Relaxed structures: Fm-3m TiN(100) on P42/mnm IrO2(110)

9 cells of TiN(100) on 4 of IrO2(110), with [01-1] along [1-12]; the film is strained by −0.4% and −0.5% in the plane and +0.4% along its normal. The learned potential PET-MAD placed the film on the substrate, for up to three pairs of terminations. DFT then relaxed up to 6 Å on each side of the interface, with the rest of the substrate held and the rest of the film rigid, and the same atoms of each slab alone.

The interface (32 Ir, 54 N, 64 O and 54 Ti atoms), relaxed in r2SCAN+rVV10:
204
Lattice="6.3177 6.3217 0 -6.3177 6.3217 0 0 0 38.4" pbc="T T F"
O 0 0.018 7.008
O -3.159 6.34 7.008
O 0 6.34 7.008
O 3.158 6.34 7.008
O -1.579 1.975 8.121
O 1.579 1.975 8.121
O -1.579 4.38 8.116
O 1.58 4.38 8.116
O -1.579 8.297 8.121
O 1.579 8.297 8.121
O -1.579 10.702 8.116
O 1.58 10.702 8.116
Ir -3.159 3.179 8.242
Ir 0 3.179 8.242
Ir 3.159 3.179 8.242
Ir -4.738 6.339 8.156
Ir -1.579 6.339 8.156
Ir 1.58 6.339 8.156
Ir 4.739 6.339 8.156
Ir 0 9.5 8.242
O -0.001 0.012 9.407
O -3.16 6.334 9.407
O -0.001 6.334 9.407
O 3.158 6.334 9.407
O -0.001 3.142 10.159
O -3.159 9.464 10.159
O -0.001 9.464 10.159
O 3.158 9.464 10.159
O -4.738 5.105 11.345
O -1.579 5.105 11.345
O 1.58 5.105 11.345
O 4.739 5.105 11.345
Ir -1.58 3.159 11.357
Ir 1.579 3.159 11.357
Ir -6.317 6.32 11.351
Ir -3.159 6.32 11.351
Ir 0 6.32 11.351
Ir 3.159 6.32 11.351
O -4.739 7.533 11.353
O -1.58 7.533 11.353
O 1.579 7.533 11.353
O 4.738 7.533 11.353
Ir -1.58 9.48 11.357
Ir 1.579 9.48 11.357
O -3.159 3.161 12.576
O 0 3.161 12.576
O 3.159 3.161 12.576
O 0 9.483 12.576
O 0 0 13.319
O -3.159 6.322 13.319
O 0 6.322 13.319
O 3.159 6.322 13.319
O -1.585 1.949 14.52
O 1.587 1.949 14.52
Ir -3.158 3.159 14.523
Ir 0.001 3.158 14.519
O -1.574 4.372 14.523
O 1.576 4.372 14.523
Ir -4.705 6.321 14.534
Ir -1.563 6.32 14.546
Ir 1.563 6.321 14.546
Ir 4.705 6.321 14.534
O -1.574 8.269 14.523
O 1.575 8.269 14.523
Ir -3.158 9.481 14.523
Ir 0.001 9.484 14.519
O -1.585 10.693 14.52
O 1.587 10.693 14.52
O -3.108 6.319 15.746
O 3.108 6.319 15.747
O 0 12.641 15.696
O 0 6.321 15.752
O 0 3.186 16.456
O -3.16 9.48 16.463
O 0 9.453 16.456
O 3.159 9.48 16.463
O -4.72 5.145 17.529
O 4.719 5.145 17.53
O -4.72 7.489 17.529
O 4.719 7.489 17.529
Ir 0 12.639 17.583
Ir -1.573 3.081 17.659
Ir 1.573 3.081 17.659
Ir -1.574 9.553 17.659
Ir 1.573 9.553 17.659
Ir -3.232 6.317 18.087
Ir 3.231 6.317 18.087
Ir -0.001 6.316 18.309
O -1.612 5.042 18.351
O 1.611 5.043 18.352
O -1.612 7.59 18.35
O 1.61 7.59 18.35
O 0 2.72 18.836
O 0 9.91 18.836
O -3.159 9.476 18.867
O 3.158 9.476 18.867
Ti -2.204 4.317 20.192
Ti 2.203 4.316 20.193
Ti -2.205 8.311 20.191
Ti 2.203 8.312 20.192
N -0.001 12.636 20.526
Ti -0.001 2.185 20.647
Ti -4.233 6.314 20.567
Ti 4.231 6.314 20.567
Ti -0.001 10.442 20.647
Ti -0.001 6.314 20.657
N -0.001 4.266 20.839
N -2.087 6.314 20.82
N 2.085 6.314 20.82
N -4.232 8.4 20.794
N -0.001 8.363 20.839
N 4.231 8.4 20.794
N -2.087 10.55 20.794
N 2.085 10.55 20.794
N -0.001 2.102 22.796
N -2.109 4.213 22.823
Ti -0.001 4.226 22.826
N 2.107 4.213 22.823
N -4.228 6.314 22.78
Ti -2.126 6.314 22.839
Ti 2.124 6.314 22.839
N 4.226 6.314 22.78
Ti -4.198 8.441 22.818
N -2.109 8.414 22.823
Ti -0.001 8.402 22.826
N 2.107 8.414 22.823
Ti 4.196 8.441 22.818
Ti -2.122 10.508 22.818
N -0.001 10.525 22.796
Ti 2.12 10.508 22.817
N -0.001 6.314 22.882
Ti -0.001 12.636 22.858
Ti -0.001 2.103 24.931
Ti -4.21 6.314 24.944
Ti 4.208 6.314 24.945
Ti -0.001 10.524 24.931
Ti -2.122 4.201 24.977
N -0.001 4.209 24.989
Ti 2.12 4.201 24.977
N -2.107 6.314 24.987
Ti -0.001 6.314 24.977
N 2.105 6.314 24.987
N -4.215 8.421 24.981
Ti -2.122 8.426 24.977
N -0.001 8.418 24.989
Ti 2.12 8.426 24.977
N 4.213 8.421 24.981
N -2.105 10.528 24.981
N 2.103 10.528 24.981
N -0.001 12.635 24.971
N 0 2.098 27.072
N -2.106 4.206 27.072
Ti -0.002 4.206 27.103
N 2.106 4.206 27.072
N -4.212 6.313 27.072
Ti -2.108 6.314 27.103
N 0 6.313 27.072
Ti 2.104 6.314 27.103
N 4.212 6.313 27.072
Ti -4.214 8.421 27.103
N -2.106 8.42 27.072
Ti -0.002 8.421 27.103
N 2.106 8.42 27.072
Ti 4.21 8.421 27.103
Ti -2.108 10.528 27.103
N 0 10.527 27.072
Ti 2.104 10.528 27.103
Ti -0.002 12.635 27.103
Ti -0.002 2.097 29.186
Ti -2.108 4.204 29.186
N 0 4.204 29.206
Ti 2.104 4.204 29.186
Ti -4.214 6.312 29.186
N -2.106 6.311 29.206
Ti -0.002 6.312 29.186
N 2.106 6.311 29.206
Ti 4.21 6.312 29.186
N -4.212 8.419 29.206
Ti -2.108 8.419 29.186
N 0 8.419 29.206
Ti 2.104 8.419 29.186
N 4.212 8.419 29.206
N -2.106 10.526 29.206
Ti -0.002 10.526 29.186
N 2.106 10.526 29.206
N 0 12.633 29.206
Ti 0 4.204 31.191
Ti -2.105 6.311 31.191
Ti 2.106 6.311 31.191
Ti -4.211 8.418 31.191
Ti 0 8.418 31.191
Ti 4.212 8.418 31.191
Ti -2.105 10.525 31.191
Ti 2.106 10.525 31.191
Ti 0 12.633 31.191
N 0.001 2.099 31.378
N -2.105 4.206 31.378
N 2.107 4.206 31.378
N -4.211 6.313 31.378
N 0.001 6.313 31.378
N 4.213 6.314 31.378
N -2.105 8.421 31.378
N 2.107 8.421 31.378
N 0.001 10.528 31.378

The strained slab of Fm-3m TiN(100) alone (54 N and 54 Ti atoms), relaxed in r2SCAN+rVV10:
108
Lattice="6.3177 6.3217 0 -6.3177 6.3217 0 0 0 24" pbc="T T F"
N -0.002 4.202 6.683
N -2.108 6.309 6.683
N 2.104 6.309 6.683
N -4.214 8.416 6.683
N -0.002 8.416 6.683
N 4.21 8.416 6.683
N -2.108 10.524 6.683
N 2.104 10.524 6.683
N -0.002 12.631 6.683
Ti -0.002 2.095 6.856
Ti -2.108 4.202 6.857
Ti 2.104 4.202 6.856
Ti -4.214 6.309 6.856
Ti -0.002 6.309 6.857
Ti 4.21 6.309 6.857
Ti -2.108 8.416 6.857
Ti 2.104 8.416 6.856
Ti -0.002 10.523 6.857
N -0.002 2.095 8.827
N -2.108 4.202 8.827
N 2.104 4.202 8.827
N -4.214 6.309 8.827
N -0.002 6.309 8.827
N 4.21 6.309 8.827
N -2.108 8.417 8.827
N 2.104 8.417 8.827
N -0.002 10.524 8.827
Ti -0.002 4.202 8.89
Ti -2.108 6.309 8.89
Ti 2.104 6.309 8.89
Ti -4.214 8.416 8.89
Ti -0.002 8.416 8.89
Ti 4.21 8.416 8.89
Ti -2.108 10.524 8.89
Ti 2.104 10.524 8.89
Ti -0.002 12.631 8.89
Ti -0.002 2.095 10.933
Ti -2.108 4.202 10.933
Ti 2.104 4.202 10.933
Ti -4.214 6.309 10.933
Ti -0.002 6.31 10.933
Ti 4.21 6.309 10.933
Ti -2.108 8.417 10.933
Ti 2.104 8.417 10.933
Ti -0.002 10.524 10.933
N -0.002 4.202 10.982
N -2.108 6.309 10.982
N 2.104 6.309 10.982
N -4.214 8.417 10.982
N -0.002 8.417 10.982
N 4.21 8.417 10.982
N -2.108 10.524 10.982
N 2.104 10.524 10.982
N -0.002 12.631 10.982
N -0.001 2.094 13.047
N -2.107 4.202 13.047
N 2.105 4.202 13.047
N -4.213 6.309 13.047
N -0.001 6.309 13.047
N 4.211 6.309 13.047
N -2.107 8.416 13.047
N 2.105 8.416 13.047
N -0.001 10.523 13.047
Ti -0.003 4.202 13.077
Ti -2.109 6.31 13.077
Ti 2.103 6.31 13.077
Ti -4.214 8.417 13.077
Ti -0.003 8.417 13.077
Ti 4.209 8.417 13.077
Ti -2.109 10.524 13.077
Ti 2.103 10.524 13.077
Ti -0.003 12.631 13.077
Ti -0.003 2.093 15.16
Ti -2.109 4.2 15.16
N -0.001 4.2 15.18
Ti 2.103 4.2 15.16
Ti -4.214 6.307 15.16
N -2.107 6.307 15.18
Ti -0.003 6.307 15.16
N 2.105 6.307 15.18
Ti 4.209 6.307 15.16
N -4.213 8.415 15.18
Ti -2.109 8.415 15.16
N -0.001 8.415 15.18
Ti 2.103 8.415 15.16
N 4.211 8.415 15.18
N -2.107 10.522 15.18
Ti -0.003 10.522 15.16
N 2.105 10.522 15.18
N -0.001 12.629 15.18
Ti -0.001 4.2 17.166
Ti -2.106 6.307 17.166
Ti 2.105 6.307 17.166
Ti -4.212 8.414 17.166
Ti -0.001 8.414 17.166
Ti 4.211 8.414 17.166
Ti -2.106 10.521 17.166
Ti 2.105 10.521 17.166
Ti -0.001 12.629 17.166
N 0 2.095 17.353
N -2.106 4.202 17.353
N 2.106 4.202 17.353
N -4.212 6.309 17.353
N 0 6.309 17.353
N 4.212 6.309 17.353
N -2.106 8.417 17.353
N 2.106 8.417 17.353
N 0 10.524 17.353
